Relaxed surfaces of MgF5Cs3 (P4/mmm)

Miller indices refer to the conventional cell with roughly a = 4.2 Å, c = 10.3 Å. A slab's termination, or an adsorbate's site, needn't be the most stable one. Unless it was free, the lattice is the bulk crystal's, which may come from another functional.

A (001) slab (6 Cs, 10 F and 2 Mg atoms), relaxed in r2SCAN:
18
Lattice="4.2017 0 0 0 8.4034 0 0 0 26.7636" pbc="T T F"
F 2.101 1.434 8.271
Cs 0 8.305 8.33
Cs 2.101 2.295 11.094
F 0 0.055 11.333
Cs 2.101 6.335 11.277
F 0 4.354 11.497
Mg 0 0.111 13.314
F 2.101 0.118 13.296
F 0 2.212 13.357
Mg 0 4.312 13.449
F 0 6.414 13.406
F 2.101 4.32 13.468
F 0 0.152 15.267
F 0 4.257 15.431
Cs 2.101 2.133 15.487
Cs 2.101 6.497 15.669
Cs 0 4.103 18.434
F 2.101 5.636 18.492

A (001) slab with H2O added as an adsorbate (12 Cs, 20 F, 2 H, 4 Mg and 1 O atoms), relaxed in r2SCAN with the first 24 atoms held:
39
Lattice="8.4034 0 0 0 8.4034 0 0 0 26.7636" pbc="T T F"
F 2.101 1.434 7.021
F 6.303 1.434 7.021
Cs 0 8.305 7.08
Cs 4.202 8.305 7.08
Cs 2.101 2.295 9.844
Cs 6.303 2.295 9.844
Cs 2.101 6.335 10.027
Cs 6.303 6.335 10.027
F 0 0.055 10.083
F 4.202 0.055 10.083
F 0 4.354 10.247
F 4.202 4.354 10.247
F 2.101 0.118 12.046
F 6.303 0.118 12.046
Mg 0 0.111 12.064
Mg 4.202 0.111 12.064
F 0 2.212 12.107
F 4.202 2.212 12.107
Mg 0 4.312 12.199
F 2.101 4.32 12.218
Mg 4.202 4.312 12.199
F 6.303 4.32 12.218
F 0 6.414 12.156
F 4.202 6.414 12.156
F 4.219 0.138 14.036
F 8.391 0.136 14.01
F 0.025 4.283 14.185
F 4.19 4.262 14.177
Cs 2.071 2.135 14.259
Cs 6.331 2.162 14.283
Cs 2.091 6.496 14.33
Cs 6.309 6.464 14.443
H 3.822 0.197 15.782
O 3.464 0.367 16.672
H 3.172 7.887 16.992
F 6.442 5.295 17.15
Cs 4.205 4.006 17.186
F 2.57 6.223 17.231
Cs 0.449 4.479 17.253

A (001) slab with H2O added as an adsorbate (12 Cs, 20 F, 2 H, 4 Mg and 1 O atoms), relaxed in r2SCAN with the first 24 atoms held:
39
Lattice="8.4034 0 0 0 8.4034 0 0 0 26.7636" pbc="T T F"
F 2.101 1.434 7.021
F 6.303 1.434 7.021
Cs 0 8.305 7.08
Cs 4.202 8.305 7.08
Cs 2.101 2.295 9.844
Cs 6.303 2.295 9.844
Cs 2.101 6.335 10.027
Cs 6.303 6.335 10.027
F 0 0.055 10.083
F 4.202 0.055 10.083
F 0 4.354 10.247
F 4.202 4.354 10.247
F 2.101 0.118 12.046
F 6.303 0.118 12.046
Mg 0 0.111 12.064
Mg 4.202 0.111 12.064
F 0 2.212 12.107
F 4.202 2.212 12.107
Mg 0 4.312 12.199
F 2.101 4.32 12.218
Mg 4.202 4.312 12.199
F 6.303 4.32 12.218
F 0 6.414 12.156
F 4.202 6.414 12.156
F 4.202 0.138 14.019
F -0.001 0.16 13.992
Cs 2.103 2.12 14.244
Cs 6.301 2.12 14.243
F 0 4.249 14.188
F 4.202 4.272 14.194
Cs 2.057 6.515 14.43
Cs 6.345 6.514 14.424
Cs 0.005 3.852 17.203
Cs 4.215 4.319 17.191
F 1.948 5.669 17.334
F 6.477 5.685 17.328
H 0.779 7.018 17.497
H 7.653 7.03 17.488
O 0.019 7.631 17.456

A (001) slab (12 Cs, 20 F and 4 Mg atoms), relaxed in r2SCAN with the first 24 atoms held:
36
Lattice="8.4034 0 0 0 8.4034 0 0 0 26.7636" pbc="T T F"
F 2.101 1.434 7.021
F 6.303 1.434 7.021
Cs 0 8.305 7.08
Cs 4.202 8.305 7.08
Cs 2.101 2.295 9.844
Cs 6.303 2.295 9.844
Cs 2.101 6.335 10.027
Cs 6.303 6.335 10.027
F 0 0.055 10.083
F 4.202 0.055 10.083
F 0 4.354 10.247
F 4.202 4.354 10.247
F 2.101 0.118 12.046
F 6.303 0.118 12.046
Mg 0 0.111 12.064
Mg 4.202 0.111 12.064
F 0 2.212 12.107
F 4.202 2.212 12.107
Mg 0 4.312 12.199
F 2.101 4.32 12.218
Mg 4.202 4.312 12.199
F 6.303 4.32 12.218
F 0 6.414 12.156
F 4.202 6.414 12.156
F 0 0.152 14.017
F 4.201 0.152 14.017
Cs 2.101 2.134 14.235
Cs 6.302 2.132 14.234
F 4.202 4.256 14.18
F 8.401 4.256 14.18
Cs 2.101 6.495 14.422
Cs 6.302 6.497 14.421
Cs 4.209 4.09 17.184
Cs 8.389 4.092 17.179
F 2.097 5.606 17.232
F 6.297 5.641 17.239
